Relaxed structures: phosphorene on WSi2N4

In the stack, the two sheets are strained by up to about 3% to share a cell.

The stack (N48P24Si24W12), relaxed in r2SCAN+rVV10:
108
Lattice="8.9283 0 0 0 9.9358 0 0 0 26.4987" pbc="T T F"
N 1.488 0.848 7.016
N 4.464 0.848 7.016
N 7.44 0.848 7.016
N 0 3.332 7.016
N 2.976 3.332 7.017
N 5.952 3.332 7.017
N 1.488 5.816 7.016
N 4.464 5.816 7.016
N 7.44 5.816 7.016
N 0 8.3 7.017
N 2.976 8.3 7.017
N 5.952 8.3 7.017
Si 0 1.658 7.499
Si 2.976 1.658 7.499
Si 5.952 1.658 7.499
Si 1.487 4.142 7.498
Si 4.464 4.142 7.498
Si 7.44 4.142 7.498
Si 0 6.626 7.499
Si 2.976 6.626 7.499
Si 5.952 6.626 7.499
Si 1.488 9.11 7.498
Si 4.464 9.11 7.498
Si 7.44 9.11 7.498
N 0 1.644 9.236
N 2.976 1.644 9.236
N 5.952 1.644 9.236
N 1.488 4.128 9.235
N 4.464 4.127 9.235
N 7.44 4.128 9.235
N 0 6.612 9.236
N 2.976 6.612 9.236
N 5.952 6.612 9.236
N 1.488 9.096 9.235
N 4.464 9.096 9.235
N 7.44 9.095 9.235
W 1.488 2.463 10.486
W 4.464 2.463 10.486
W 7.44 2.464 10.485
W 0 4.948 10.485
W 2.976 4.947 10.485
W 5.952 4.947 10.485
W 1.488 7.431 10.486
W 4.464 7.432 10.485
W 7.44 7.431 10.486
W -0.001 9.915 10.485
W 2.976 9.916 10.485
W 5.952 9.915 10.485
N 0 1.642 11.735
N 2.975 1.644 11.736
N 5.953 1.644 11.734
N 1.488 4.128 11.733
N 4.464 4.126 11.736
N 7.44 4.128 11.734
N 0 6.612 11.736
N 2.976 6.61 11.735
N 5.951 6.612 11.734
N 1.488 9.096 11.733
N 4.464 9.096 11.734
N 7.44 9.094 11.736
Si 2.976 1.659 13.475
Si 5.953 1.658 13.47
Si 8.927 1.657 13.473
Si 1.488 4.142 13.469
Si 4.463 4.141 13.475
Si 7.441 4.143 13.472
Si -0.001 6.627 13.475
Si 2.977 6.625 13.473
Si 5.951 6.625 13.47
Si 1.488 9.109 13.469
Si 4.463 9.111 13.472
Si 7.441 9.109 13.475
N 0 3.331 13.947
N 2.976 8.299 13.948
N 1.488 0.847 13.954
N 7.439 0.846 13.953
N 4.465 0.85 13.95
N 2.974 3.333 13.955
N 5.954 3.332 13.954
N 1.488 5.816 13.954
N 4.465 5.814 13.953
N 7.439 5.818 13.951
N 0.002 8.301 13.955
N 5.95 8.299 13.953
P 0.692 0.171 17.404
P 5.163 0.166 17.407
P 2.159 1.825 17.404
P 6.619 1.829 17.404
P 0.7 3.483 17.41
P 5.153 3.483 17.405
P 2.161 5.139 17.406
P 6.619 5.135 17.406
P 0.695 6.792 17.402
P 5.163 6.798 17.404
P 2.154 8.451 17.409
P 6.629 8.451 17.408
P 4.389 0.169 19.507
P 8.852 0.172 19.505
P 2.931 1.825 19.505
P 7.394 1.828 19.506
P 4.388 3.482 19.505
P 8.853 3.482 19.51
P 2.931 5.14 19.507
P 7.394 5.138 19.508
P 4.389 6.796 19.506
P 8.853 6.793 19.504
P 2.93 8.45 19.509
P 7.396 8.45 19.508
